Relaxed point defects in TbMgNi (Cmcm)

Each is one defect in a periodic cell, named by the atoms that it adds and removes. Nearby atoms may have rearranged, and its site needn't be the most stable one. Unless it was free, the lattice is the bulk crystal's, which may come from another functional.

One interstitial H atom (HMg4Ni4Tb4), relaxed in r2SCAN with the lattice free:
13
Lattice="0 0.0001 -8.0996 -3.584 0.0032 -12.1495 -1.7996 8.8481 0.0001" pbc="T T T"
Tb -3.506 1.537 -15.344
Mg -3.514 5.274 -15.279
H -3.506 0.805 -13.224
Ni -1.8 0.778 -13.224
Mg -3.514 5.274 -11.168
Ni -3.515 8.06 -11.196
Tb -3.506 1.537 -11.104
Ni -1.63 0.78 -9.174
Mg -1.666 3.613 -9.174
Ni -3.515 8.06 -7.152
Mg -1.766 3.617 -5.124
Tb -1.729 7.385 -5.124
Tb -1.718 7.35 -1.074
